Relaxed structures: Fm-3m PbTe(110) on I-42d CuInS2(110)

3 cells of PbTe(110) on 2 of CuInS2(110), with [1-1-2] along [1-10]; the film is strained by −1.5% and −2.5% in the plane and +1.6% along its normal. The learned potential PET-MAD placed the film on the substrate, for up to three pairs of terminations. DFT then relaxed up to 6 Å on each side of the interface, with the rest of the substrate held and the rest of the film rigid, and the same atoms of each slab alone.

The interface (24 Cu, 24 In, 30 Pb, 48 S and 30 Te atoms), relaxed in r2SCAN+rVV10:
156
Lattice="4.4591 6.3681 0 -9.0945 6.3681 0 0 0 60.48" pbc="T T F"
S 1.046 3.769 7.573
S -1.272 10.137 7.573
S -1.075 0.843 7.697
S -3.393 7.211 7.697
In -5.427 5.997 8.305
In 1.35 5.997 8.305
Cu -0.854 2.984 8.373
Cu -3.172 9.352 8.373
Cu -4.719 3.312 9.555
Cu 2.058 3.312 9.555
S -2.435 3.916 9.642
S -4.753 10.284 9.642
In -9.027 6.399 9.722
In -2.251 6.399 9.722
S -6.765 7.344 9.862
S 0.012 7.344 9.862
S -5.639 4.064 11.547
S 1.138 4.064 11.547
In -1.183 3.179 11.656
Cu -5.688 6.367 11.656
Cu 1.089 6.367 11.656
In -3.501 9.547 11.656
S -3.504 7.072 11.782
S 3.273 7.072 11.782
S -6.908 7.072 13.493
S -0.131 7.072 13.493
Cu 0 0 13.606
In -4.547 3.184 13.606
In 2.229 3.184 13.606
Cu -2.318 6.368 13.606
S -2.231 4.072 13.719
S -4.549 10.441 13.719
S -1.072 0.888 15.437
S -3.39 7.256 15.437
Cu -1.159 3.184 15.55
In -5.706 6.368 15.55
In 1.071 6.368 15.55
Cu -3.477 9.552 15.55
S 1.028 3.888 15.662
S -1.29 10.256 15.662
S -2.36 3.888 17.38
S -4.678 10.256 17.38
In 0 0 17.493
Cu -4.547 3.184 17.493
Cu 2.23 3.184 17.493
In -2.318 6.368 17.493
S -6.778 7.256 17.606
S -0.001 7.257 17.606
S -5.619 4.072 19.324
S 1.157 4.073 19.324
In -1.159 3.184 19.437
Cu -5.706 6.368 19.437
Cu 1.071 6.368 19.437
In -3.477 9.552 19.437
S -3.519 7.072 19.55
S 3.257 7.072 19.55
S -6.908 7.072 21.267
S -0.131 7.072 21.267
Cu 0 0 21.38
In -4.547 3.184 21.38
In 2.23 3.184 21.38
Cu -2.318 6.368 21.38
S -2.231 4.072 21.493
S -4.549 10.441 21.493
S -1.072 0.888 23.211
S -3.39 7.256 23.211
Cu -1.159 3.184 23.324
In -5.706 6.368 23.324
In 1.071 6.368 23.324
Cu -3.477 9.552 23.324
S 1.028 3.888 23.437
S -1.29 10.256 23.437
S -2.401 3.898 25.071
S -4.712 10.255 25.113
Cu 2.194 3.19 25.311
In -2.331 6.366 25.265
Cu -0.1 9.519 25.269
In -4.636 12.727 25.26
S -0.006 7.23 25.413
S -6.773 7.253 25.398
In -1.205 3.179 27.11
S -5.586 4.033 27.112
S 1.117 4.072 27.148
Cu -5.691 6.319 27.231
In -3.46 9.606 27.153
S -3.51 7.123 27.331
S 3.163 7.076 27.283
Cu 0.92 6.366 27.359
Cu -8.813 6.231 28.594
Cu -1.858 6.326 28.65
S -2.321 4.163 29.036
S -6.821 7.023 29.097
In -6.786 9.473 29.114
S -4.526 10.46 29.178
In -0.162 9.575 29.281
S 0.096 7.087 29.371
Te -1.845 9.946 31.547
Pb 2.213 6.798 31.592
Pb -2.113 6.62 31.738
Te 2.174 3.593 31.92
Pb -6.698 6.712 31.93
Te -2.097 3.513 32.17
Te 0.117 6.724 33.889
Te 0.064 0.329 34.101
Pb -4.411 3.549 34.053
Te -4.333 6.766 34.1
Pb 0.044 3.497 34.206
Pb -4.536 9.916 34.187
Te -2.136 3.542 36.487
Te 2.382 3.542 36.487
Pb -6.683 6.726 36.487
Pb -2.165 6.726 36.487
Pb 2.353 6.726 36.487
Te -2.195 9.91 36.487
Te 0.153 0.358 38.824
Pb -4.395 3.542 38.824
Pb 0.123 3.542 38.824
Te -4.424 6.726 38.824
Te 0.094 6.726 38.824
Pb -4.453 9.91 38.824
Te -2.136 3.542 41.16
Te 2.382 3.542 41.16
Pb -6.683 6.726 41.16
Pb -2.165 6.726 41.16
Pb 2.353 6.726 41.16
Te -2.195 9.91 41.16
Te 0.153 0.358 43.497
Pb -4.395 3.542 43.497
Pb 0.123 3.542 43.497
Te -4.424 6.726 43.497
Te 0.094 6.726 43.497
Pb -4.453 9.91 43.497
Te -2.136 3.542 45.833
Te 2.382 3.542 45.833
Pb -6.683 6.726 45.833
Pb -2.165 6.726 45.833
Pb 2.353 6.726 45.833
Te -2.195 9.91 45.833
Te 0.153 0.358 48.17
Pb -4.395 3.542 48.17
Pb 0.123 3.542 48.17
Te -4.424 6.726 48.17
Te 0.094 6.726 48.17
Pb -4.453 9.91 48.17
Te -2.137 3.531 50.605
Te 2.381 3.531 50.605
Te -2.196 9.899 50.605
Pb -6.686 6.719 50.743
Pb -2.168 6.719 50.743
Pb 2.349 6.719 50.743
Pb -4.396 3.552 52.7
Pb 0.122 3.552 52.7
Pb -4.455 9.92 52.7
Te 0.149 0.343 52.878
Te -4.428 6.711 52.878
Te 0.09 6.711 52.878

The strained slab of Fm-3m PbTe(110) alone (30 Pb and 30 Te atoms), relaxed in r2SCAN+rVV10:
60
Lattice="4.4591 6.3681 0 -9.0945 6.3681 0 0 0 34.56" pbc="T T F"
Te -2.134 3.526 6.734
Te 2.384 3.527 6.735
Te -2.193 9.894 6.734
Pb -6.684 6.805 6.96
Pb -2.166 6.805 6.96
Pb 2.352 6.805 6.96
Pb -4.394 3.54 8.873
Pb 0.124 3.54 8.873
Pb -4.452 9.908 8.873
Te 0.153 0.342 9.035
Te -4.424 6.71 9.035
Te 0.094 6.71 9.035
Te -2.135 3.54 11.441
Te 2.382 3.54 11.441
Pb -6.683 6.724 11.441
Pb -2.165 6.725 11.441
Pb 2.353 6.725 11.441
Te -2.194 9.909 11.441
Te 0.153 0.356 13.777
Pb -4.394 3.54 13.777
Pb 0.124 3.54 13.777
Te -4.424 6.724 13.777
Te 0.094 6.725 13.777
Pb -4.453 9.909 13.777
Te -2.135 3.54 16.114
Te 2.382 3.54 16.114
Pb -6.683 6.724 16.114
Pb -2.165 6.725 16.114
Pb 2.353 6.725 16.114
Te -2.194 9.909 16.114
Te 0.153 0.356 18.451
Pb -4.394 3.54 18.451
Pb 0.124 3.54 18.451
Te -4.424 6.724 18.451
Te 0.094 6.725 18.451
Pb -4.453 9.909 18.451
Te -2.135 3.54 20.787
Te 2.382 3.54 20.787
Pb -6.683 6.724 20.787
Pb -2.165 6.725 20.787
Pb 2.353 6.725 20.787
Te -2.194 9.909 20.787
Te 0.153 0.356 23.124
Pb -4.394 3.54 23.124
Pb 0.124 3.54 23.124
Te -4.424 6.724 23.124
Te 0.094 6.725 23.124
Pb -4.453 9.909 23.124
Te -2.137 3.529 25.559
Te 2.381 3.529 25.559
Te -2.196 9.897 25.559
Pb -6.686 6.717 25.697
Pb -2.168 6.717 25.697
Pb 2.35 6.717 25.697
Pb -4.395 3.55 27.654
Pb 0.122 3.551 27.654
Pb -4.454 9.919 27.654
Te 0.149 0.341 27.831
Te -4.427 6.709 27.831
Te 0.091 6.709 27.831
